Relaxed structures: P-31m Li2ZrF6(10-10) on P42/mcm AgTaF6(102)

3 cells of Li2ZrF6(10-10) on 1 of AgTaF6(102), with [1-210] along [010]; the film is strained by +0.9% and −1.9% in the plane and +1.0% along its normal. The learned potential PET-MAD placed the film on the substrate, for up to three pairs of terminations. DFT then relaxed up to 6 Å on each side of the interface, with the rest of the substrate held and the rest of the film rigid, and the same atoms of each slab alone.

The interface (12 Ag, 162 F, 30 Li, 12 Ta and 15 Zr atoms), relaxed in r2SCAN+rVV10:
231
Lattice="4.9509 0 0 0 13.5685 0 0 0 56" pbc="T T F"
F 3.425 0.678 7.23
F 1.529 7.424 7.211
F 3.648 5.95 8.209
F 1.317 12.745 8.21
F 1.431 1.985 8.409
F 3.524 8.758 8.375
Ta 2.424 7.249 8.841
Ta 2.535 0.473 8.857
Ag 0.07 3.769 9.179
Ag 4.858 10.542 9.192
F 1.269 5.816 9.375
F 3.698 12.606 9.371
F 3.79 1.662 9.727
F 1.169 8.448 9.696
F 3.34 7.22 10.538
F 1.616 0.422 10.552
F 3.346 4.402 10.749
F 1.604 11.178 10.747
F 1.073 3.183 11.494
F 3.873 9.955 11.498
F 1.515 5.771 12.142
F 3.441 12.544 12.135
Ag 0.061 0.762 12.268
Ag 4.875 7.537 12.275
Ta 2.458 4.142 12.418
Ta 2.49 10.922 12.419
F 3.405 2.506 12.649
F 1.541 9.286 12.651
F 3.829 5.083 13.339
F 1.121 11.867 13.339
F 1.516 3.879 14.046
F 3.435 10.664 14.046
F 1.516 1.138 14.164
F 3.435 7.923 14.164
F 1.121 6.719 14.872
F 3.829 13.504 14.872
F 3.435 2.539 15.477
F 1.516 9.323 15.477
Ta 2.475 0.923 15.798
Ag 0 4.315 15.798
Ta 2.475 7.708 15.798
Ag 0 11.1 15.798
F 3.435 6.091 16.119
F 1.516 12.876 16.119
F 1.121 1.911 16.724
F 3.829 8.696 16.724
F 3.435 0.708 17.431
F 1.516 7.492 17.431
F 1.516 4.751 17.549
F 3.435 11.536 17.549
F 3.829 3.548 18.257
F 1.121 10.332 18.257
F 3.435 6.152 18.862
F 1.516 12.936 18.862
Ag 0 1.144 19.183
Ta 2.475 4.536 19.183
Ag 0 7.928 19.183
Ta 2.475 11.32 19.183
F 1.516 2.92 19.504
F 3.435 9.704 19.504
F 1.121 5.524 20.108
F 3.829 12.309 20.108
F 3.435 4.321 20.816
F 1.516 11.105 20.816
F 3.435 1.58 20.934
F 1.516 8.364 20.934
F 1.121 0.377 21.642
F 3.829 7.161 21.642
F 1.37 2.967 22.1
F 3.618 9.758 22.099
Ag 0.034 4.925 22.471
Ta 2.538 8.264 22.547
Ta 2.427 1.46 22.551
Ag 0.012 11.694 22.561
F 1.545 6.696 22.987
F 3.378 13.437 23.012
F 3.744 2.567 23.344
F 1.254 9.403 23.356
F 1.522 1.356 24.237
F 3.45 8.106 24.225
F 3.549 5.438 24.356
F 1.293 12.336 24.532
F 1.169 4.057 24.602
F 3.53 10.866 24.651
F 1.251 6.456 25.67
Ta 2.393 4.921 25.76
F 3.718 13.147 25.831
Ta 2.43 11.73 25.917
F 3.481 3.354 25.951
F 1.168 10.289 26.065
Ag 0.196 1.619 26.258
Ag 4.681 8.277 26.344
F 3.403 5.968 27.009
F 1.571 12.958 27.139
F 1.447 4.2 27.255
F 3.304 10.736 27.305
F 0.813 1.746 28.583
F 3.97 8.417 28.62
F 3.917 3.901 28.72
F 0.92 6.412 28.674
F 3.979 13.023 28.723
Li 2.35 0.478 28.768
Li 2.396 5.122 28.809
Li 2.464 9.698 28.816
F 0.854 10.748 28.764
F 3.237 1.633 30.075
Zr 4.871 2.834 30.085
F 1.53 4.049 30.128
F 3.284 6.165 30.135
Zr 4.902 7.37 30.121
F 1.572 8.582 30.131
Zr 4.879 11.891 30.111
F 1.562 13.082 30.139
F 3.256 10.695 30.167
F 0.75 1.663 31.516
F 4.06 3.979 31.54
F 0.762 6.199 31.543
F 4.068 8.549 31.534
Li 2.417 0.579 31.574
Li 2.416 5.088 31.58
Li 2.393 9.643 31.593
F 0.751 10.747 31.576
F 4.06 13.052 31.564
Li 4.885 0.575 32.981
F 3.231 1.681 32.991
F 1.585 4.008 32.996
Li 4.884 5.092 32.986
F 3.235 6.196 32.995
F 1.581 8.525 32.995
Li 4.883 9.64 32.987
F 3.229 10.713 33.006
F 1.591 13.063 33.003
F 0.76 1.667 34.424
Zr 2.409 2.841 34.425
F 4.056 4.018 34.425
F 0.76 6.19 34.424
Zr 2.409 7.363 34.425
F 4.056 8.54 34.425
F 0.76 10.713 34.424
Zr 2.409 11.886 34.425
F 4.056 13.063 34.425
Li 4.884 0.579 35.854
F 3.222 1.678 35.86
F 1.594 4.005 35.86
Li 4.884 5.102 35.854
F 3.222 6.201 35.86
F 1.594 8.528 35.86
Li 4.884 9.625 35.854
F 3.222 10.724 35.86
F 1.594 13.051 35.86
Li 2.408 0.58 37.284
F 0.745 1.682 37.274
F 4.07 4.007 37.283
Li 2.408 5.103 37.284
F 0.745 6.205 37.274
F 4.07 8.53 37.283
Li 2.408 9.626 37.284
F 0.745 10.727 37.274
F 4.07 13.053 37.283
F 3.235 1.667 38.714
Zr 4.884 2.841 38.715
F 1.581 4.018 38.715
F 3.235 6.19 38.714
Zr 4.884 7.363 38.715
F 1.581 8.54 38.715
F 3.235 10.713 38.714
Zr 4.884 11.886 38.715
F 1.581 13.063 38.715
Li 2.408 0.579 40.144
F 4.069 4.005 40.149
Li 2.408 5.102 40.144
F 4.069 8.528 40.149
Li 2.408 9.625 40.144
F 4.069 13.051 40.149
F 0.746 1.678 40.15
F 0.746 6.201 40.15
F 0.746 10.724 40.15
Li 4.883 0.58 41.574
F 3.22 1.682 41.564
F 1.594 4.007 41.572
Li 4.883 5.103 41.574
F 3.22 6.205 41.564
F 1.594 8.53 41.572
Li 4.883 9.626 41.574
F 3.22 10.727 41.564
F 1.594 13.053 41.572
F 0.76 1.667 43.004
Zr 2.409 2.841 43.004
F 4.056 4.018 43.004
F 0.76 6.19 43.004
Zr 2.409 7.363 43.004
F 4.056 8.54 43.004
F 0.76 10.713 43.004
Zr 2.409 11.886 43.004
F 4.056 13.063 43.004
Li 4.885 0.577 44.446
F 3.23 1.672 44.434
F 1.585 4.009 44.434
Li 4.885 5.1 44.446
F 3.23 6.195 44.434
F 1.585 8.532 44.434
Li 4.885 9.623 44.446
F 3.23 10.718 44.434
F 1.585 13.055 44.434
Li 2.408 0.583 45.834
Li 2.408 5.105 45.834
Li 2.408 9.628 45.834
F 0.748 1.683 45.894
F 4.067 4 45.895
F 0.748 6.206 45.894
F 4.067 8.523 45.895
F 0.748 10.728 45.894
F 4.067 13.046 45.895
F 3.262 1.635 47.307
Zr 4.882 2.841 47.347
F 1.55 4.049 47.31
F 3.262 6.158 47.307
Zr 4.882 7.364 47.347
F 1.55 8.572 47.31
F 3.262 10.681 47.307
Zr 4.882 11.887 47.347
F 1.55 13.094 47.31
Li 2.407 0.581 48.575
Li 2.407 5.104 48.575
Li 2.407 9.627 48.575
F 0.901 1.77 48.744
F 3.912 3.913 48.743
F 0.901 6.293 48.744
F 3.912 8.436 48.743
F 0.901 10.816 48.744
F 3.912 12.959 48.743

The strained slab of P-31m Li2ZrF6(10-10) alone (90 F, 30 Li and 15 Zr atoms), relaxed in r2SCAN+rVV10:
135
Lattice="4.9509 0 0 0 13.5685 0 0 0 33.6" pbc="T T F"
F 0.895 1.757 6.778
F 3.925 3.907 6.779
F 0.895 6.28 6.778
F 3.925 8.43 6.779
F 0.895 10.803 6.778
F 3.925 12.953 6.779
Li 2.41 0.571 6.937
Li 2.41 5.094 6.937
Li 2.41 9.616 6.937
F 3.266 1.624 8.211
Zr 4.886 2.832 8.174
F 1.554 4.04 8.211
F 3.266 6.147 8.211
Zr 4.886 7.355 8.174
F 1.554 8.563 8.211
F 3.266 10.669 8.211
Zr 4.886 11.877 8.174
F 1.554 13.086 8.211
F 0.753 1.675 9.627
F 4.068 3.988 9.627
F 0.753 6.198 9.627
F 4.068 8.511 9.627
F 0.753 10.721 9.627
F 4.068 13.034 9.627
Li 2.41 0.57 9.679
Li 2.41 5.093 9.679
Li 2.41 9.615 9.679
Li 4.886 0.57 11.064
F 3.232 1.663 11.084
F 1.589 4 11.085
Li 4.886 5.092 11.064
F 3.232 6.185 11.084
F 1.589 8.523 11.085
Li 4.886 9.615 11.064
F 3.232 10.708 11.084
F 1.589 13.046 11.085
F 0.762 1.657 12.511
Zr 2.411 2.83 12.511
F 4.059 4.007 12.511
F 0.762 6.18 12.511
Zr 2.411 7.353 12.511
F 4.059 8.53 12.511
F 0.762 10.703 12.511
Zr 2.411 11.876 12.511
F 4.059 13.053 12.511
Li 4.886 0.569 13.94
F 3.224 1.668 13.947
F 1.596 3.995 13.946
Li 4.886 5.092 13.94
F 3.224 6.191 13.947
F 1.596 8.518 13.946
Li 4.886 9.615 13.94
F 3.224 10.714 13.947
F 1.596 13.041 13.946
Li 2.41 0.57 15.37
F 0.747 1.672 15.361
F 4.072 3.997 15.369
Li 2.41 5.093 15.37
F 0.747 6.194 15.361
F 4.072 8.52 15.369
Li 2.41 9.616 15.37
F 0.747 10.717 15.361
F 4.072 13.042 15.369
F 3.238 1.657 16.8
Zr 4.886 2.83 16.801
F 1.583 4.007 16.801
F 3.238 6.18 16.8
Zr 4.886 7.353 16.801
F 1.583 8.53 16.801
F 3.238 10.703 16.8
Zr 4.886 11.876 16.801
F 1.583 13.053 16.801
Li 2.411 0.569 18.23
F 0.749 1.668 18.236
F 4.072 3.995 18.236
Li 2.411 5.092 18.23
F 0.749 6.191 18.236
F 4.072 8.518 18.236
Li 2.411 9.615 18.23
F 0.749 10.714 18.236
F 4.072 13.041 18.236
Li 4.886 0.57 19.66
F 3.223 1.672 19.65
F 1.597 3.997 19.659
Li 4.886 5.093 19.66
F 3.223 6.194 19.65
F 1.597 8.52 19.659
Li 4.886 9.616 19.66
F 3.223 10.717 19.65
F 1.597 13.042 19.659
F 0.762 1.657 21.09
Zr 2.411 2.83 21.091
F 4.059 4.007 21.091
F 0.762 6.18 21.09
Zr 2.411 7.353 21.091
F 4.059 8.53 21.091
F 0.762 10.703 21.09
Zr 2.411 11.876 21.091
F 4.059 13.053 21.091
Li 4.887 0.567 22.532
F 3.232 1.662 22.52
F 1.588 3.999 22.52
Li 4.887 5.09 22.532
F 3.232 6.185 22.52
F 1.588 8.521 22.52
Li 4.887 9.613 22.532
F 3.232 10.707 22.52
F 1.588 13.044 22.52
Li 2.41 0.572 23.92
Li 2.41 5.095 23.92
Li 2.41 9.618 23.92
F 0.75 1.673 23.98
F 4.069 3.99 23.982
F 0.75 6.195 23.98
F 4.069 8.513 23.982
F 0.75 10.718 23.98
F 4.069 13.036 23.982
F 3.265 1.625 25.393
Zr 4.885 2.831 25.433
F 1.553 4.038 25.396
F 3.265 6.148 25.393
Zr 4.885 7.354 25.433
F 1.553 8.561 25.396
F 3.265 10.671 25.393
Zr 4.885 11.877 25.433
F 1.553 13.084 25.396
Li 2.409 0.571 26.662
Li 2.409 5.094 26.662
Li 2.409 9.617 26.662
F 0.903 1.76 26.83
F 3.914 3.903 26.829
F 0.903 6.282 26.83
F 3.914 8.426 26.829
F 0.903 10.805 26.83
F 3.914 12.949 26.829
